Relaxed surfaces of NbSi2 (P6222)

Miller indices refer to the conventional cell with roughly a = 4.8 Å, c = 6.6 Å. A slab's termination, or an adsorbate's site, needn't be the most stable one. Unless it was free, the lattice is the bulk crystal's, which may come from another functional.

A (10-13) slab (18 Nb and 36 Si atoms), relaxed in r2SCAN with the first 21 atoms held:
54
Lattice="4.7955 0 0 2.3978 14.0896 0 0 0 26.723" pbc="T T F"
Si 4.796 6.284 11.269
Si 3.537 1.006 11.576
Si 6.054 10.399 11.576
Nb 2.398 5.121 11.883
Si 3.537 9.236 12.19
Si 3.656 13.932 12.19
Si 4.796 3.957 12.497
Nb 5.994 7.981 12.852
Nb 5.994 12.677 12.852
Si 2.398 2.611 13.208
Si 3.656 6.726 13.515
Si 3.537 11.423 13.515
Nb 4.796 1.448 13.822
Si 1.139 5.563 14.129
Si 6.054 10.26 14.129
Si 2.398 0.285 14.436
Nb 3.597 4.308 14.792
Nb 3.597 9.005 14.792
Si 2.398 13.028 15.147
Si 1.259 3.054 15.454
Si 5.935 7.75 15.454
Si 4.818 13.43 7.506
Nb 2.491 12.432 8.159
Si 1.351 2.342 8.337
Si 5.956 6.856 8.492
Si 4.939 11.203 8.733
Nb 3.707 1.189 9.001
Nb 3.558 5.962 9.075
Si 2.338 10.041 9.295
Si 1.182 4.603 9.506
Si 1.321 0.026 9.606
Nb 4.741 8.801 9.958
Si 3.604 3.529 10.132
Si 5.951 12.904 10.271
Si 2.36 7.707 10.45
Nb 1.203 2.252 10.972
Nb 3.601 11.683 10.95
Nb 4.816 11.865 15.747
Si 3.543 1.87 16.078
Si 3.611 6.559 16.124
Si 2.407 10.708 16.365
Nb 1.217 0.625 16.727
Nb 1.212 5.337 16.723
Si 4.767 9.29 17.153
Si 3.692 4.027 17.408
Si 6.074 13.447 17.514
Nb 2.363 8.231 17.662
Si 1.146 2.993 17.997
Si 3.539 12.287 17.994
Si 4.685 7.024 18.23
Nb 3.582 1.627 18.599
Nb 5.954 11.028 18.558
Si 3.584 10.107 19.161
Si 1.175 1.155 19.454
